Relaxed structures from a DFT study of CH3NH adsorbed on N/Ti-terminated TiN(100)

They can include metastable forms and reference structures, such as a clean host or a free molecule. Learned potentials proposed many of the starting structures, and made any amorphous part.

A slab (CH4N49Ti48), relaxed in rev-vdW-DF2 with the first 48 atoms held:
102
Lattice="10.7848 0 0 -4.148 9.9552 0 0 0 22.5" pbc="T T F"
N 0.01 0 6
Ti 2.084 0.415 6
N 4.158 0.83 6
Ti 6.232 1.244 6
N 8.306 1.659 6
Ti -0.405 2.074 6
N 1.669 2.489 6
Ti 3.743 2.904 6
N 5.817 3.318 6
Ti 7.891 3.733 6
N -0.82 4.148 6
Ti 1.254 4.563 6
N 3.328 4.978 6
Ti 5.402 5.392 6
N 7.476 5.807 6
Ti -1.234 6.222 6
N 0.84 6.637 6
Ti 2.914 7.052 6
N 4.988 7.466 6
Ti 7.062 7.881 6
N -1.649 8.296 6
Ti 0.425 8.711 6
N 2.499 9.126 6
Ti 4.573 9.54 6
Ti 0.01 0 8.115
N 2.084 0.415 8.115
Ti 4.158 0.83 8.115
N 6.232 1.244 8.115
Ti 8.306 1.659 8.115
N -0.405 2.074 8.115
Ti 1.669 2.489 8.115
N 3.743 2.904 8.115
Ti 5.817 3.318 8.115
N 7.891 3.733 8.115
Ti -0.82 4.148 8.115
N 1.254 4.563 8.115
Ti 3.328 4.978 8.115
N 5.402 5.392 8.115
Ti 7.476 5.807 8.115
N -1.234 6.222 8.115
Ti 0.84 6.637 8.115
N 2.914 7.052 8.115
Ti 4.988 7.466 8.115
N 7.062 7.881 8.115
Ti -1.649 8.296 8.115
N 0.425 8.711 8.115
Ti 2.499 9.126 8.115
N 4.573 9.54 8.115
N 0.014 0.001 10.244
Ti 2.115 0.426 10.213
Ti 6.201 1.233 10.213
N 8.302 1.658 10.244
Ti -0.395 2.083 10.218
N 1.673 2.488 10.243
Ti 3.747 2.86 10.23
N 5.817 3.318 10.245
Ti 7.897 3.74 10.223
N -0.818 4.149 10.24
Ti 1.252 4.555 10.222
N 3.329 4.97 10.246
Ti 5.404 5.399 10.223
N 7.476 5.807 10.243
Ti -1.236 6.215 10.222
N 0.838 6.645 10.245
Ti 2.916 7.06 10.221
N 4.986 7.465 10.24
Ti 7.055 7.874 10.223
N -1.65 8.296 10.244
Ti 0.42 8.755 10.232
N 2.495 9.127 10.243
Ti 4.563 9.531 10.218
N 4.158 0.83 10.268
Ti 8.318 1.664 12.227
Ti 1.666 2.483 12.236
Ti 5.823 3.314 12.234
Ti -0.818 4.149 12.236
Ti 3.328 4.984 12.232
Ti 7.476 5.807 12.238
Ti 0.839 6.632 12.231
Ti 4.985 7.465 12.236
Ti -1.656 8.3 12.234
Ti 2.503 9.131 12.235
Ti 6.636 9.951 12.227
N 2.057 0.405 12.332
N 6.26 1.249 12.332
N -0.404 2.071 12.386
N 3.744 2.91 12.387
N 7.891 3.731 12.389
N 1.256 4.565 12.385
N 5.401 5.39 12.387
N -1.233 6.224 12.387
N 2.912 7.05 12.386
N 7.061 7.882 12.387
N 0.423 8.709 12.39
N 4.572 9.543 12.385
Ti 4.158 0.83 12.576
N 4.15 0.882 14.522
H 3.978 1.798 14.945
H 0.364 8.847 15.06
C 0.219 9.828 15.538
H 5.265 0.074 16.156
H -0.638 9.734 16.234

A slab (CH4N49Ti48), relaxed in rev-vdW-DF2 with the first 48 atoms held:
102
Lattice="10.7848 0 0 -4.148 9.9552 0 0 0 22.5" pbc="T T F"
N 0.01 0 6
Ti 2.084 0.415 6
N 4.158 0.83 6
Ti 6.232 1.244 6
N 8.306 1.659 6
Ti -0.405 2.074 6
N 1.669 2.489 6
Ti 3.743 2.904 6
N 5.817 3.318 6
Ti 7.891 3.733 6
N -0.82 4.148 6
Ti 1.254 4.563 6
N 3.328 4.978 6
Ti 5.402 5.392 6
N 7.476 5.807 6
Ti -1.234 6.222 6
N 0.84 6.637 6
Ti 2.914 7.052 6
N 4.988 7.466 6
Ti 7.062 7.881 6
N -1.649 8.296 6
Ti 0.425 8.711 6
N 2.499 9.126 6
Ti 4.573 9.54 6
Ti 0.01 0 8.115
N 2.084 0.415 8.115
Ti 4.158 0.83 8.115
N 6.232 1.244 8.115
Ti 8.306 1.659 8.115
N -0.405 2.074 8.115
Ti 1.669 2.489 8.115
N 3.743 2.904 8.115
Ti 5.817 3.318 8.115
N 7.891 3.733 8.115
Ti -0.82 4.148 8.115
N 1.254 4.563 8.115
Ti 3.328 4.978 8.115
N 5.402 5.392 8.115
Ti 7.476 5.807 8.115
N -1.234 6.222 8.115
Ti 0.84 6.637 8.115
N 2.914 7.052 8.115
Ti 4.988 7.466 8.115
N 7.062 7.881 8.115
Ti -1.649 8.296 8.115
N 0.425 8.711 8.115
Ti 2.499 9.126 8.115
N 4.573 9.54 8.115
Ti 2.086 0.424 10.222
N 4.158 0.83 10.243
Ti 6.23 1.236 10.223
N 8.305 1.665 10.245
Ti -0.402 2.085 10.221
N 1.667 2.49 10.24
Ti 3.736 2.897 10.223
N 5.816 3.317 10.244
Ti 7.887 3.773 10.225
N -0.823 4.15 10.243
Ti 1.244 4.555 10.22
N 3.333 4.979 10.244
Ti 5.437 5.402 10.219
Ti -1.267 6.211 10.218
N 0.835 6.635 10.245
Ti 2.924 7.059 10.221
N 4.992 7.464 10.243
Ti 7.066 7.841 10.225
N -1.648 8.297 10.245
Ti 0.433 8.717 10.222
N 2.501 9.125 10.24
Ti 4.571 9.53 10.222
N -4.137 9.949 10.246
N 7.477 5.808 10.267
Ti 0.01 0.007 12.231
Ti 4.158 0.83 12.238
Ti 8.307 1.652 12.23
Ti 1.667 2.49 12.237
Ti 5.813 3.318 12.235
Ti -0.821 4.153 12.239
Ti 3.319 4.974 12.228
Ti 0.849 6.64 12.229
Ti 4.99 7.464 12.238
Ti -1.646 8.295 12.232
Ti 2.502 9.125 12.237
N 5.381 5.381 12.343
N 2.084 0.414 12.387
N 6.234 1.245 12.387
N -0.407 2.073 12.386
N 3.743 2.905 12.387
N 7.89 3.721 12.364
N 1.254 4.566 12.386
N -1.218 6.231 12.354
N 2.915 7.048 12.387
N 7.066 7.895 12.373
N 0.426 8.71 12.388
N 4.576 9.541 12.386
Ti 7.475 5.803 12.559
N 7.369 5.744 14.509
H 6.845 3.748 14.882
H 7.587 6.588 15.043
C 6.71 4.752 15.33
H 5.615 4.92 15.424
H 7.126 4.701 16.352

A slab (CH4N49Ti48), relaxed in rev-vdW-DF2 with the first 48 atoms held:
102
Lattice="10.7848 0 0 -4.148 9.9552 0 0 0 22.5" pbc="T T F"
N 0.01 0 6
Ti 2.084 0.415 6
N 4.158 0.83 6
Ti 6.232 1.244 6
N 8.306 1.659 6
Ti -0.405 2.074 6
N 1.669 2.489 6
Ti 3.743 2.904 6
N 5.817 3.318 6
Ti 7.891 3.733 6
N -0.82 4.148 6
Ti 1.254 4.563 6
N 3.328 4.978 6
Ti 5.402 5.392 6
N 7.476 5.807 6
Ti -1.234 6.222 6
N 0.84 6.637 6
Ti 2.914 7.052 6
N 4.988 7.466 6
Ti 7.062 7.881 6
N -1.649 8.296 6
Ti 0.425 8.711 6
N 2.499 9.126 6
Ti 4.573 9.54 6
Ti 0.01 0 8.115
N 2.084 0.415 8.115
Ti 4.158 0.83 8.115
N 6.232 1.244 8.115
Ti 8.306 1.659 8.115
N -0.405 2.074 8.115
Ti 1.669 2.489 8.115
N 3.743 2.904 8.115
Ti 5.817 3.318 8.115
N 7.891 3.733 8.115
Ti -0.82 4.148 8.115
N 1.254 4.563 8.115
Ti 3.328 4.978 8.115
N 5.402 5.392 8.115
Ti 7.476 5.807 8.115
N -1.234 6.222 8.115
Ti 0.84 6.637 8.115
N 2.914 7.052 8.115
Ti 4.988 7.466 8.115
N 7.062 7.881 8.115
Ti -1.649 8.296 8.115
N 0.425 8.711 8.115
Ti 2.499 9.126 8.115
N 4.573 9.54 8.115
Ti 2.046 0.404 10.224
N 4.152 0.828 10.245
Ti 6.241 1.25 10.221
N 8.31 1.656 10.243
Ti -0.401 2.038 10.219
N 1.67 2.49 10.244
Ti 3.75 2.909 10.223
N 5.819 3.316 10.24
Ti 7.888 3.721 10.221
N -0.819 4.143 10.245
Ti 1.257 4.572 10.223
N 3.328 4.978 10.243
Ti 5.4 5.383 10.222
N 7.476 5.812 10.245
Ti -1.231 6.234 10.22
N 0.838 6.638 10.24
Ti 2.906 7.046 10.222
N 4.987 7.465 10.245
Ti 7.059 7.916 10.218
N -1.653 8.299 10.243
Ti 0.415 8.704 10.222
N 2.505 9.127 10.246
Ti 4.611 9.552 10.225
N 0.01 0 10.267
Ti 4.166 0.831 12.229
Ti 8.309 1.658 12.237
Ti 1.669 2.492 12.235
Ti 5.819 3.316 12.236
Ti -0.82 4.157 12.229
Ti 3.328 4.978 12.238
Ti 7.477 5.797 12.23
Ti 0.837 6.639 12.237
Ti 4.989 7.464 12.232
Ti -1.654 8.296 12.239
Ti 2.492 9.123 12.231
N -0.404 2.097 12.344
N 2.095 0.421 12.362
N 6.232 1.241 12.386
N 3.744 2.902 12.387
N 7.894 3.733 12.387
N 1.253 4.563 12.387
N 5.404 5.392 12.388
N -1.238 6.221 12.386
N 2.914 7.052 12.387
N 7.06 7.863 12.355
N 0.425 8.713 12.387
N 4.562 9.531 12.373
Ti 0.014 0.003 12.557
N 0.038 0.127 14.508
H 1.673 1.393 14.878
H 5.995 9.547 15.052
C 0.69 1.133 15.318
H 0.108 2.077 15.39
H 0.888 0.788 16.348

A slab (CH4N49Ti48), relaxed in rev-vdW-DF2 with the first 48 atoms held:
102
Lattice="10.7848 0 0 -4.148 9.9552 0 0 0 22.5" pbc="T T F"
N 0.01 0 6
Ti 2.084 0.415 6
N 4.158 0.83 6
Ti 6.232 1.244 6
N 8.306 1.659 6
Ti -0.405 2.074 6
N 1.669 2.489 6
Ti 3.743 2.904 6
N 5.817 3.318 6
Ti 7.891 3.733 6
N -0.82 4.148 6
Ti 1.254 4.563 6
N 3.328 4.978 6
Ti 5.402 5.392 6
N 7.476 5.807 6
Ti -1.234 6.222 6
N 0.84 6.637 6
Ti 2.914 7.052 6
N 4.988 7.466 6
Ti 7.062 7.881 6
N -1.649 8.296 6
Ti 0.425 8.711 6
N 2.499 9.126 6
Ti 4.573 9.54 6
Ti 0.01 0 8.115
N 2.084 0.415 8.115
Ti 4.158 0.83 8.115
N 6.232 1.244 8.115
Ti 8.306 1.659 8.115
N -0.405 2.074 8.115
Ti 1.669 2.489 8.115
N 3.743 2.904 8.115
Ti 5.817 3.318 8.115
N 7.891 3.733 8.115
Ti -0.82 4.148 8.115
N 1.254 4.563 8.115
Ti 3.328 4.978 8.115
N 5.402 5.392 8.115
Ti 7.476 5.807 8.115
N -1.234 6.222 8.115
Ti 0.84 6.637 8.115
N 2.914 7.052 8.115
Ti 4.988 7.466 8.115
N 7.062 7.881 8.115
Ti -1.649 8.296 8.115
N 0.425 8.711 8.115
Ti 2.499 9.126 8.115
N 4.573 9.54 8.115
N -0.002 0.008 10.249
Ti 2.062 0.407 10.219
N 4.152 0.827 10.238
Ti 6.246 1.266 10.204
Ti -0.434 2.063 10.233
N 1.669 2.489 10.247
Ti 3.773 2.915 10.234
Ti 7.877 3.712 10.208
N -0.814 4.151 10.239
Ti 1.277 4.57 10.219
N 3.34 4.97 10.249
Ti 5.403 5.361 10.233
N 7.477 5.813 10.239
Ti -1.225 6.236 10.219
N 0.844 6.634 10.24
Ti 2.915 7.028 10.219
N 4.987 7.467 10.247
Ti 7.06 7.905 10.219
N -1.654 8.299 10.24
Ti 0.416 8.697 10.219
N 2.498 9.119 10.238
Ti 4.571 9.573 10.234
N 8.299 1.664 10.281
N 5.824 3.314 10.281
Ti 4.145 0.819 12.22
N 6.18 1.166 12.245
Ti 1.67 2.489 12.234
Ti -0.804 4.159 12.221
Ti 7.48 5.826 12.221
Ti 0.845 6.633 12.235
Ti 4.987 7.467 12.234
Ti -1.655 8.3 12.235
Ti 2.494 9.109 12.22
Ti 10.77 0.016 12.251
N 7.943 3.811 12.258
Ti 3.353 4.961 12.251
N 2.073 0.419 12.386
Ti 8.241 1.702 12.402
N -0.417 2.091 12.405
N 3.755 2.886 12.408
Ti 5.881 3.275 12.402
N 1.266 4.559 12.387
N 5.423 5.388 12.404
N -1.228 6.232 12.385
N 2.921 7.043 12.386
N 7.054 7.89 12.387
N 0.419 8.702 12.384
N 4.552 9.545 12.408
N 7.067 2.498 14.173
H 7.581 3.273 14.607
H 5.948 0.814 14.768
C 6.5 1.653 15.226
H 7.274 1.212 15.881
H 5.785 2.198 15.871

A slab (CH4N49Ti48), relaxed in rev-vdW-DF2 with the first 48 atoms held:
102
Lattice="10.7848 0 0 -4.148 9.9552 0 0 0 22.5" pbc="T T F"
N 0.01 0 6
Ti 2.084 0.415 6
N 4.158 0.83 6
Ti 6.232 1.244 6
N 8.306 1.659 6
Ti -0.405 2.074 6
N 1.669 2.489 6
Ti 3.743 2.904 6
N 5.817 3.318 6
Ti 7.891 3.733 6
N -0.82 4.148 6
Ti 1.254 4.563 6
N 3.328 4.978 6
Ti 5.402 5.392 6
N 7.476 5.807 6
Ti -1.234 6.222 6
N 0.84 6.637 6
Ti 2.914 7.052 6
N 4.988 7.466 6
Ti 7.062 7.881 6
N -1.649 8.296 6
Ti 0.425 8.711 6
N 2.499 9.126 6
Ti 4.573 9.54 6
Ti 0.01 0 8.115
N 2.084 0.415 8.115
Ti 4.158 0.83 8.115
N 6.232 1.244 8.115
Ti 8.306 1.659 8.115
N -0.405 2.074 8.115
Ti 1.669 2.489 8.115
N 3.743 2.904 8.115
Ti 5.817 3.318 8.115
N 7.891 3.733 8.115
Ti -0.82 4.148 8.115
N 1.254 4.563 8.115
Ti 3.328 4.978 8.115
N 5.402 5.392 8.115
Ti 7.476 5.807 8.115
N -1.234 6.222 8.115
Ti 0.84 6.637 8.115
N 2.914 7.052 8.115
Ti 4.988 7.466 8.115
N 7.062 7.881 8.115
Ti -1.649 8.296 8.115
N 0.425 8.711 8.115
Ti 2.499 9.126 8.115
N 4.573 9.54 8.115
Ti 2.047 0.401 10.224
N 4.151 0.828 10.244
Ti 6.238 1.251 10.219
N 8.308 1.657 10.243
Ti -0.404 2.04 10.218
N 1.669 2.489 10.245
Ti 3.747 2.908 10.224
N 5.817 3.318 10.24
Ti 7.887 3.724 10.218
N -0.819 4.142 10.244
Ti 1.257 4.569 10.224
N 3.328 4.978 10.243
Ti 5.399 5.386 10.225
N 7.476 5.813 10.244
Ti -1.23 6.231 10.219
N 0.84 6.638 10.24
Ti 2.908 7.047 10.224
N 4.988 7.467 10.244
Ti 7.061 7.917 10.219
N -1.651 8.298 10.242
Ti 0.418 8.705 10.22
N 2.506 9.128 10.245
Ti 4.609 9.554 10.224
N 0.009 0 10.266
Ti 4.164 0.834 12.229
Ti 8.305 1.662 12.234
Ti 1.665 2.488 12.237
Ti 5.817 3.318 12.236
Ti -0.819 4.157 12.229
Ti 3.328 4.978 12.238
Ti 7.476 5.798 12.228
Ti 0.84 6.638 12.236
Ti 4.989 7.467 12.235
Ti -1.648 8.293 12.236
Ti 2.492 9.123 12.23
N 7.068 7.859 12.344
N 2.096 0.416 12.362
N 6.231 1.243 12.385
N -0.41 2.091 12.355
N 3.741 2.902 12.388
N 7.892 3.734 12.385
N 1.253 4.561 12.388
N 5.404 5.395 12.389
N -1.236 6.22 12.385
N 2.915 7.054 12.388
N 0.426 8.713 12.386
N 4.56 9.541 12.373
Ti -4.133 9.954 12.557
N -4.064 9.847 14.507
H -2.07 9.299 14.876
H 10.035 0.126 15.051
C -3.077 9.168 15.317
H -3.256 8.073 15.394
H -3.024 9.565 16.347
